Relaxed surfaces of InRbW2O8 (C2/c)

Miller indices refer to the conventional cell with roughly a = 23.1 Å, b = 5.9 Å, c = 5.1 Å, beta = 103.7°. A slab's termination, or an adsorbate's site, needn't be the most stable one. Unless it was free, the lattice is the bulk crystal's, which may come from another functional.

A (100) slab (2 In, 16 O, 2 Rb and 4 W atoms), relaxed in r2SCAN:
24
Lattice="5.0864 0 0 0 5.8723 0 0 0 27.1547" pbc="T T F"
Rb 3.403 1.12 8.273
O 1.372 0.839 9.917
O 4.007 5.1 9.938
O 4.351 2.441 10.242
O 1.839 3.485 10.195
W 0.831 1.943 11.138
W 3.367 4.011 11.107
O 2.393 2.328 12.241
O 4.945 3.6 12.232
O 0.126 0.767 12.403
O 2.665 5.171 12.393
In 3.427 1.091 13.577
In 0.884 4.828 13.577
O 1.642 0.767 14.752
O 4.19 5.171 14.761
O 4.462 2.328 14.914
O 1.91 3.6 14.922
W 0.938 1.943 16.017
W 3.488 4.011 16.047
O 2.504 2.441 16.912
O 5.016 3.485 16.959
O 0.397 0.839 17.237
O 2.847 5.1 17.217
Rb 3.451 1.12 18.882

A (010) slab (8 In, 64 O, 8 Rb and 16 W atoms), relaxed in r2SCAN with the first 44 atoms held:
96
Lattice="5.0864 0 0 -0.7747 22.5094 0 0 0 26.6762" pbc="T T F"
O 1.903 9.902 11.049
O -0.134 12.608 11.049
O 3.052 1.179 11.144
O 3.803 21.331 11.144
O 4.328 3.641 11.152
O 2.527 18.868 11.152
In 1.272 0 11.47
W 3.464 8.791 11.455
W 3.39 13.718 11.455
Rb 1.078 5.627 11.87
Rb 0.691 16.882 11.87
W 3.778 2.463 12.285
In 0.884 11.255 12.271
W 3.077 20.046 12.285
O 2.914 7.614 12.588
O 4.191 10.076 12.596
O 2.664 12.433 12.596
O 3.941 14.896 12.588
O 0.253 1.353 12.692
O 1.515 21.156 12.692
O 2.257 3.386 12.854
O -0.488 19.124 12.854
O 4.8 3.386 13.822
O 2.055 19.124 13.822
O 2.796 1.353 13.985
O 4.059 21.156 13.985
O 0.371 7.614 14.088
O 1.648 10.076 14.08
O 0.121 12.433 14.08
O 1.397 14.896 14.088
W 1.235 2.463 14.391
In 3.427 11.255 14.406
W 0.534 20.046 14.391
Rb 3.621 5.627 14.806
Rb 3.234 16.882 14.806
In 3.815 0 15.207
W 0.921 8.791 15.221
W 0.847 13.718 15.221
O 0.508 1.179 15.532
O 1.785 3.641 15.525
O -0.016 18.868 15.525
O 1.26 21.331 15.532
O 4.446 9.902 15.628
O 2.409 12.608 15.628
O 0.448 2.78 7.287
O 1.32 19.73 7.287
O 2.875 1.439 8.144
O 0.363 7.706 8.121
O 1.405 14.804 8.121
O 3.98 21.071 8.144
O 1.855 10.001 8.254
O -0.087 12.509 8.254
Rb 3.973 5.456 8.599
Rb 2.882 17.053 8.599
W 1.398 2.354 8.654
W 0.37 20.155 8.654
In 3.427 11.255 8.773
In 3.815 0 9.336
W 0.992 8.784 9.315
W 0.777 13.725 9.315
O 1.794 3.863 9.454
O -0.025 18.646 9.454
O 0.45 1.174 9.741
O 1.319 21.336 9.741
O 4.526 9.894 9.768
O 2.329 12.615 9.768
O 2.461 7.804 9.915
O 4.394 14.705 9.915
O -0.1 7.873 10.882
O 1.868 14.637 10.882
O 2.443 7.873 15.794
O 4.412 14.637 15.794
O -0.083 7.804 16.761
O 1.851 14.705 16.761
O 2.993 1.174 16.935
O 1.983 9.894 16.908
O -0.215 12.615 16.908
O 3.862 21.336 16.935
O 4.337 3.863 17.223
O 2.518 18.646 17.223
In 1.272 0 17.34
W 3.535 8.784 17.362
W 3.32 13.725 17.362
In 0.884 11.255 17.903
W 3.941 2.354 18.022
W 2.914 20.155 18.022
Rb 1.43 5.456 18.078
Rb 0.339 17.053 18.078
O 4.399 10.001 18.422
O 2.456 12.509 18.422
O 0.332 1.439 18.532
O 1.437 21.071 18.532
O 2.906 7.706 18.555
O 3.949 14.804 18.555
O 2.991 2.78 19.39
O 3.863 19.73 19.39

A (51-1) slab (8 In, 64 O, 8 Rb and 16 W atoms), relaxed in r2SCAN:
96
Lattice="7.7688 0 0 2.5223 13.4676 0 0 0 28.4136" pbc="T T F"
O 2.322 8.453 7.63
O 8.189 6.458 8.257
O 5.986 3.048 8.38
O 5.473 6.096 8.587
Rb 4.246 10.516 8.554
O 7.092 0.171 8.718
O 4.633 0.772 8.658
O 6.397 8.69 8.753
O 1.999 0.152 8.872
O 2.725 5.562 9.073
W 2.217 7.457 9.05
In 4.537 4.382 9.241
Rb 8.174 11.146 9.213
W 6.816 7.076 9.29
W 6.474 1.636 9.409
O 2.993 2.825 9.379
W 3.224 0.943 9.753
In 1.323 4.159 9.785
O 3.516 8.162 9.99
O 8.605 8.041 10.1
O 8.013 2.338 10.193
O 7.417 5.157 10.399
O 6.354 12.72 10.717
O 5.376 1.597 10.884
O 6.261 7.081 11.164
O 4.729 4.575 11.309
O 2.617 1.132 11.626
O 2.089 4.078 11.833
O 3.982 11.998 11.774
O 9.104 11.605 11.962
W 6.671 5.428 12.185
O 2.877 6.635 12.354
In 1.094 2.275 12.464
Rb 4.615 8.85 12.496
W 5.814 12.665 12.511
O 7.451 0.67 12.649
O 7.044 3.596 12.57
Rb 8.447 8.871 12.584
W 3.434 5.044 12.716
O 6.324 11.053 12.836
In 5.624 2.025 12.917
W 2.572 12.323 12.932
O 7.891 6.162 13.155
O 5.23 5.734 13.345
O 4.62 0.159 13.412
O 4.03 3.13 13.646
O 2.999 10.577 13.909
O 4.479 13.048 13.888
O 1.373 2.531 14.526
O 2.853 5.003 14.505
O 9.591 12.449 14.767
O 6.479 1.953 15.002
O 8.392 9.845 15.068
O 5.73 9.417 15.259
In 5.475 0.086 15.497
W 3.281 3.256 15.481
O 7.297 4.527 15.578
W 2.418 10.535 15.697
O 3.648 1.442 15.765
Rb 5.175 6.708 15.83
O 6.578 11.983 15.844
W 7.808 2.914 15.903
Rb 9.006 6.729 15.918
In 4.758 13.305 15.949
O 2.975 8.944 16.06
W 6.95 10.151 16.229
O 4.518 3.974 16.451
O 1.87 3.581 16.639
O 3.764 11.501 16.581
O 0.714 0.98 16.788
O 8.892 11.005 17.104
O 7.36 8.499 17.25
O 5.723 0.515 17.529
O 7.267 2.859 17.697
O 6.204 10.422 18.014
O 5.608 13.241 18.22
O 5.017 7.539 18.314
O 2.336 7.417 18.424
In 4.529 11.42 18.629
W 7.875 1.169 18.66
W 4.625 0.476 19.004
O 2.86 12.754 19.035
W 6.805 8.503 19.124
Rb 5.447 4.433 19.201
In 9.084 11.197 19.173
O 3.127 10.017 19.34
W 3.636 8.123 19.363
O 1.331 1.959 19.542
O 4.007 1.941 19.696
O 7.224 6.889 19.661
O 6.466 1.339 19.756
O 8.148 9.483 19.827
Rb 1.606 5.063 19.859
O 7.635 12.531 20.033
O 5.432 9.122 20.156
O 3.531 7.126 20.784

A (010) slab (8 In, 64 O, 8 Rb and 16 W atoms), relaxed in r2SCAN with the first 40 atoms held:
96
Lattice="5.0864 0 0 -0.7747 22.5094 0 0 0 29.0965" pbc="T T F"
O 0.508 1.179 12.338
O 1.785 3.641 12.331
O -0.016 18.868 12.331
O 1.26 21.331 12.338
O 4.446 9.902 12.434
O 2.409 12.608 12.434
O 2.442 7.869 12.596
O 4.412 14.64 12.596
O -0.101 7.869 13.564
O 1.869 14.64 13.564
O 1.903 9.902 13.727
O -0.134 12.608 13.727
O 3.052 1.179 13.822
O 4.328 3.641 13.83
O 2.527 18.868 13.83
O 3.803 21.331 13.822
In 1.272 0 14.148
W 3.464 8.791 14.133
W 3.39 13.718 14.133
Rb 1.078 5.627 14.548
Rb 0.691 16.882 14.548
In 0.884 11.255 14.949
W 3.778 2.463 14.964
W 3.077 20.046 14.964
O 2.914 7.614 15.267
O 4.191 10.076 15.274
O 2.664 12.433 15.274
O 3.941 14.896 15.267
O 0.253 1.353 15.37
O 1.515 21.156 15.37
O 2.257 3.386 15.532
O -0.488 19.124 15.532
O 4.8 3.386 16.5
O 2.055 19.124 16.5
O 2.796 1.353 16.663
O 4.059 21.156 16.663
O 0.371 7.614 16.766
O 1.648 10.076 16.758
O 0.121 12.433 16.758
O 1.397 14.896 16.766
O 4.161 3.611 7.892
O 4.105 21.178 7.929
O 2.709 1.25 8.026
O 2.633 18.836 7.992
Rb 0.842 5.538 8.601
In 0.449 22.417 8.788
W 3.588 2.443 9.05
W 3.288 19.999 9.058
O 0.07 1.416 9.487
O 1.785 21.122 9.546
O 2.136 3.465 9.681
O -0.275 19.081 9.676
O 2.666 1.335 10.747
O 4.704 3.43 10.652
Rb 3.656 16.649 10.677
O 4.305 21.259 10.679
O 0.377 7.676 10.811
O 1.407 14.821 10.824
O 2.278 19.117 10.763
O 1.81 10.021 10.93
O -0.025 12.486 10.921
W 1.133 2.519 11.205
W 0.696 19.934 11.194
In 3.439 11.271 11.386
Rb 3.731 5.573 11.9
In 3.049 22.451 11.919
W 0.955 8.812 12.01
W 0.819 13.711 12.012
W 1.207 2.456 17.085
W 0.568 20.067 17.086
In 3.437 11.196 17.178
Rb 3.343 16.828 17.196
In 3.827 0.016 17.711
W 1.084 8.679 17.903
W 0.745 13.774 17.891
O 0.362 1.231 18.176
O 1.423 21.276 18.166
O 1.794 3.567 18.273
O 2.666 7.862 18.334
O 2.279 12.59 18.349
O -0.011 18.93 18.285
Rb 4.044 5.394 18.42
O 4.693 10.005 18.418
O 4.317 14.684 18.444
O 0.113 7.826 19.421
O 1.749 14.719 19.416
O 2.173 9.867 19.55
O -0.317 12.671 19.609
W 3.675 8.744 20.039
W 3.2 13.698 20.047
In 0.836 11.163 20.309
Rb 0.454 16.793 20.495
O 3.021 7.581 21.104
O 2.321 12.505 21.071
O 4.493 9.923 21.168
O 3.774 14.865 21.205

A (010) slab (12 In, 96 O, 12 Rb and 24 W atoms), relaxed in r2SCAN with the first 48 atoms held:
144
Lattice="5.0864 0 0 -0.7747 22.5094 0 0 0 32.5485" pbc="T T F"
O 4.8 3.386 13.822
O 2.055 19.124 13.822
O 2.796 1.353 13.985
O 4.059 21.156 13.985
O 0.371 7.614 14.088
O 1.648 10.076 14.08
O 0.121 12.433 14.08
O 1.397 14.896 14.088
W 1.235 2.463 14.391
In 3.427 11.255 14.406
W 0.534 20.046 14.391
Rb 3.621 5.627 14.806
Rb 3.234 16.882 14.806
In 3.815 0 15.207
W 0.921 8.791 15.221
W 0.847 13.718 15.221
O 0.508 1.179 15.532
O 1.785 3.641 15.525
O -0.016 18.868 15.525
O 1.26 21.331 15.532
O 4.446 9.902 15.628
O 2.409 12.608 15.628
O 2.442 7.869 15.79
O 4.412 14.64 15.79
O -0.101 7.869 16.758
O 1.869 14.64 16.758
O 1.903 9.902 16.921
O -0.134 12.608 16.921
O 3.052 1.179 17.016
O 4.328 3.641 17.024
O 2.527 18.868 17.024
O 3.803 21.331 17.016
In 1.272 0 17.342
W 3.464 8.791 17.327
W 3.39 13.718 17.327
Rb 1.078 5.627 17.742
Rb 0.691 16.882 17.742
In 0.884 11.255 18.143
W 3.778 2.463 18.158
W 3.077 20.046 18.158
O 2.914 7.614 18.461
O 4.191 10.076 18.468
O 2.664 12.433 18.468
O 3.941 14.896 18.461
O 0.253 1.353 18.564
O 1.515 21.156 18.564
O 2.257 3.386 18.726
O -0.488 19.124 18.726
O 0.421 2.711 7.296
O 1.348 19.798 7.296
O 2.852 1.372 8.135
O 4.002 21.137 8.135
O 0.567 7.611 8.225
O 1.202 14.899 8.225
O 2.048 9.941 8.288
O -0.28 12.569 8.288
Rb 4.064 5.355 8.385
Rb 2.791 17.155 8.385
W 1.399 2.31 8.654
W 0.37 20.199 8.654
In 3.427 11.255 9.208
In 3.815 0 9.397
O 1.844 3.848 9.377
W 1.185 8.767 9.353
W 0.583 13.742 9.353
O -0.076 18.662 9.377
O 0.452 1.182 9.79
O -0.331 9.856 9.812
O 2.099 12.654 9.812
O 1.317 21.328 9.79
O 2.668 7.772 9.991
O 4.187 14.738 9.991
O 0.123 7.85 11.004
O 2.176 9.96 11.004
O -0.407 12.549 11.004
O 1.646 14.659 11.004
O 3.015 1.211 11.145
O 4.352 3.631 11.127
O 2.503 18.878 11.127
O 3.84 21.299 11.145
W 3.654 8.671 11.512
W 3.201 13.838 11.512
In 1.272 0 11.563
Rb 1.333 5.587 11.619
Rb 0.435 16.922 11.619
In 0.884 11.255 12.197
W 3.786 2.49 12.292
W 3.069 20.019 12.292
O 4.281 10.046 12.624
O 2.574 12.463 12.624
O 0.229 1.347 12.723
O 3.012 7.57 12.666
O 3.843 14.94 12.666
O 1.539 21.162 12.723
O 2.257 3.383 12.847
O -0.488 19.126 12.847
O 4.8 3.383 19.702
O 2.055 19.126 19.702
O 2.772 1.347 19.825
O 4.083 21.162 19.825
O 0.469 7.57 19.882
O 1.738 10.046 19.925
O 0.031 12.463 19.925
O 1.299 14.94 19.882
W 1.243 2.49 20.257
W 0.526 20.019 20.257
In 3.427 11.255 20.351
Rb 3.877 5.587 20.93
Rb 2.978 16.922 20.93
In 3.815 0 20.986
W 1.111 8.671 21.036
W 0.658 13.838 21.036
O 0.472 1.211 21.403
O 1.809 3.631 21.422
O -0.04 18.878 21.422
O 1.297 21.299 21.403
O 2.666 7.85 21.545
O 4.719 9.96 21.544
O 2.136 12.549 21.544
O 4.189 14.659 21.545
O 0.125 7.772 22.558
O 1.643 14.738 22.558
O 2.212 9.856 22.736
O 4.642 12.654 22.736
O 2.995 1.182 22.759
O 3.86 21.328 22.759
In 1.272 0 23.152
O 4.387 3.848 23.172
W 3.728 8.767 23.195
W 3.126 13.742 23.195
O 2.468 18.662 23.172
In 0.884 11.255 23.34
W 3.942 2.31 23.894
W 2.913 20.199 23.894
Rb 1.521 5.355 24.163
Rb 0.248 17.155 24.163
O 3.11 7.611 24.323
O 4.592 9.941 24.26
O 2.263 12.569 24.26
O 3.745 14.899 24.323
O 0.309 1.372 24.414
O 1.459 21.137 24.414
O 2.964 2.711 25.252
O 3.891 19.798 25.252
